Relaxed surfaces of Sc3MoO6 (R-3)

Miller indices refer to the conventional cell with roughly a = 9.0 Å, c = 10.6 Å. A slab's termination, or an adsorbate's site, needn't be the most stable one. Unless it was free, the lattice is the bulk crystal's, which may come from another functional.

A (21-31) slab with H added as an adsorbate (HMo12O72Sc36, net moment 1 μB), relaxed in r2SCAN+U with the first 39 atoms held:
121
Lattice="12.4524 0 0 5.7577 13.7739 0 0 0 23.3352" pbc="T T F"
Mo 5.841 7.883 6.12
O 12.563 5.827 6.361
O 6.165 6.026 6.483
O 9.662 7.52 6.749
O 4.04 7.792 6.748
O 10.973 12.475 6.941
O 3.306 4.332 6.97
O 9.469 4.488 7.047
O 17.214 12.528 6.975
O 2.34 0.587 7.096
O 8.587 0.617 7.094
O 6.731 9.342 7.098
O 5.326 1.817 7.155
O 11.586 1.911 7.19
Sc 10.873 6.008 7.287
Sc 6.515 0.18 7.371
Sc 0.291 0.251 7.41
Sc 3.361 2.333 7.527
Sc 9.586 2.427 7.506
Sc 13.814 4.994 7.524
Mo 9.013 12.489 7.619
Mo 15.225 12.518 7.603
Sc 7.615 5.122 7.699
Sc 4.378 5.825 7.739
Sc 8.636 8.616 7.849
Sc 14.84 8.625 7.841
O 12.895 9.103 7.903
Sc 5.525 10.848 7.947
O 15.823 10.454 8.019
Sc 11.74 10.77 7.973
O 9.599 10.462 8.085
O 13.224 12.192 8.35
O 14.84 6.543 8.361
O 6.992 12.203 8.402
O 7.942 3.194 8.611
O 1.716 3.138 8.659
O 12.026 4.795 8.723
O 7.754 6.814 8.73
O 5.744 4.704 8.791
Mo 5.974 2.664 8.976
Mo 12.186 2.733 9.043
O 6.308 0.619 9.359
O 12.545 0.683 9.397
O 10.209 2.149 9.479
O 4.004 2.167 9.518
O 10.906 7.066 9.516
O 9.33 12.713 9.619
O 15.579 12.659 9.6
O 4.811 6.897 9.769
O 5.335 10.067 9.818
O 14.671 8.779 9.903
O 11.469 10.269 9.915
Sc 12.459 8.381 9.959
O 8.408 8.824 10.041
Sc 6.343 8.136 10.216
Sc 15.64 10.56 10.225
Sc 13.464 13.093 10.243
Sc 9.391 10.595 10.262
Sc 7.249 13.125 10.27
Mo 15.246 6.79 10.422
Mo 8.995 6.788 10.471
Sc 10.799 0.437 10.562
Sc 4.578 0.458 10.582
Sc 2.398 2.993 10.618
Sc 8.648 2.957 10.576
Sc 11.739 5.382 10.572
O 6.564 3.311 10.91
O 9.667 4.734 10.882
O 3.36 4.79 10.923
Sc 5.551 5.169 10.899
O 12.721 3.47 11.001
O 13.223 6.655 11.012
O 2.467 0.895 11.23
O 8.703 0.858 11.205
O 14.048 11.392 11.314
O 7.086 6.489 11.431
O 7.839 11.433 11.36
O 5.498 12.88 11.425
O 11.741 12.943 11.472
Mo 5.867 10.833 11.776
Mo 12.074 10.897 11.846
O 12.293 8.845 11.999
O 6.04 8.786 12.09
O 10.106 10.404 12.236
O 16.337 10.415 12.165
O 9.983 6.811 12.341
O 11.047 1.329 12.427
O 4.808 1.354 12.475
O 3.246 7.037 12.468
Sc 6.26 2.773 12.842
O 2.222 3.087 12.805
O 8.42 3.1 12.752
Sc 12.507 2.717 12.916
O 5.124 4.443 12.941
Sc 9.455 4.841 12.974
Sc 3.125 4.958 12.993
Mo 2.808 1.04 13.231
Mo 9.029 1.061 13.211
Sc 13.634 7.756 13.173
Sc 10.501 8.526 13.22
Sc 4.233 8.58 13.303
Sc 8.457 11.156 13.344
Sc 14.687 11.22 13.316
Sc 17.747 13.311 13.421
Sc 7.187 7.652 13.453
Sc 11.528 13.371 13.465
O 6.452 11.648 13.637
O 11.189 4.059 13.677
O 12.721 11.738 13.674
O 15.694 12.977 13.744
O 9.457 12.947 13.761
O 0.827 1.016 13.869
O 7.062 1.084 13.891
O 13.876 5.775 13.888
O 8.583 9.106 13.85
O 14.793 9.251 13.899
O 8.196 5.869 14.261
O 5.564 7.754 14.439
O 11.96 7.772 14.403
Mo 12.055 5.71 14.734
H 7.632 5.465 14.927

A (21-31) slab with H added as an adsorbate (HMo12O72Sc36, net moment 1 μB), relaxed in r2SCAN+U with the first 39 atoms held:
121
Lattice="12.4524 0 0 5.7577 13.7739 0 0 0 23.3352" pbc="T T F"
Mo 5.841 7.883 6.12
O 12.563 5.827 6.361
O 6.165 6.026 6.483
O 9.662 7.52 6.749
O 4.04 7.792 6.748
O 10.973 12.475 6.941
O 3.306 4.332 6.97
O 9.469 4.488 7.047
O 17.214 12.528 6.975
O 2.34 0.587 7.096
O 8.587 0.617 7.094
O 6.731 9.342 7.098
O 5.326 1.817 7.155
O 11.586 1.911 7.19
Sc 10.873 6.008 7.287
Sc 6.515 0.18 7.371
Sc 0.291 0.251 7.41
Sc 3.361 2.333 7.527
Sc 9.586 2.427 7.506
Sc 13.814 4.994 7.524
Mo 9.013 12.489 7.619
Mo 15.225 12.518 7.603
Sc 7.615 5.122 7.699
Sc 4.378 5.825 7.739
Sc 8.636 8.616 7.849
Sc 14.84 8.625 7.841
O 12.895 9.103 7.903
Sc 5.525 10.848 7.947
O 15.823 10.454 8.019
Sc 11.74 10.77 7.973
O 9.599 10.462 8.085
O 13.224 12.192 8.35
O 14.84 6.543 8.361
O 6.992 12.203 8.402
O 7.942 3.194 8.611
O 1.716 3.138 8.659
O 12.026 4.795 8.723
O 7.754 6.814 8.73
O 5.744 4.704 8.791
Mo 5.975 2.664 8.977
Mo 12.181 2.74 9.048
O 6.309 0.619 9.359
O 12.553 0.68 9.403
O 10.922 7.073 9.439
O 10.209 2.131 9.478
O 4.003 2.166 9.518
O 15.587 12.648 9.595
O 9.331 12.71 9.622
O 4.825 6.899 9.782
O 5.34 10.057 9.83
Sc 12.464 8.377 9.942
O 14.68 8.781 9.899
O 11.477 10.268 9.914
O 8.419 8.822 10.042
Sc 6.36 8.128 10.248
Sc 15.645 10.563 10.209
Sc 13.464 13.095 10.243
Sc 9.402 10.59 10.255
Sc 7.25 13.117 10.27
Mo 9.04 6.774 10.425
Mo 15.252 6.791 10.413
Sc 10.804 0.429 10.559
Sc 4.579 0.463 10.586
Sc 2.387 2.985 10.608
Sc 8.646 2.953 10.573
Sc 11.711 5.408 10.6
O 9.626 4.721 10.808
O 6.552 3.31 10.917
O 3.356 4.788 10.911
Sc 5.559 5.163 10.895
O 12.715 3.48 11.007
O 13.239 6.661 11.006
O 8.716 0.832 11.208
O 2.47 0.887 11.229
O 14.06 11.396 11.316
O 7.127 6.491 11.42
O 7.842 11.412 11.361
O 5.504 12.842 11.422
O 11.743 12.945 11.471
Mo 5.879 10.799 11.791
Mo 12.082 10.901 11.843
O 12.33 8.86 11.988
O 10.298 6.729 12.135
O 6.001 8.728 12.159
O 10.123 10.382 12.228
O 16.335 10.396 12.165
O 11.057 1.302 12.425
O 4.816 1.362 12.483
O 3.26 7.055 12.468
O 8.424 3.074 12.729
O 2.225 3.075 12.804
Sc 12.498 2.705 12.915
Sc 6.283 2.792 12.862
O 5.116 4.47 12.937
Sc 3.112 4.928 12.97
Sc 9.44 4.871 12.975
Sc 10.539 8.448 13.147
Mo 2.811 1.028 13.229
Mo 9.035 1.065 13.209
Sc 13.629 7.735 13.155
Sc 4.168 8.621 13.249
Sc 8.479 11.126 13.32
Sc 14.679 11.243 13.315
Sc 7.319 7.503 13.437
Sc 17.759 13.294 13.416
Sc 11.53 13.381 13.459
O 6.466 11.614 13.647
O 11.207 4.025 13.697
O 12.728 11.744 13.676
O 9.459 12.925 13.742
O 15.708 12.959 13.747
O 8.599 9.018 13.751
O 0.836 0.994 13.868
O 7.067 1.085 13.892
O 13.898 5.777 13.887
O 14.807 9.247 13.904
O 8.355 5.984 14.085
O 11.976 7.763 14.377
O 5.547 7.766 14.571
Mo 12.051 5.686 14.706
H 5.424 7.371 15.436
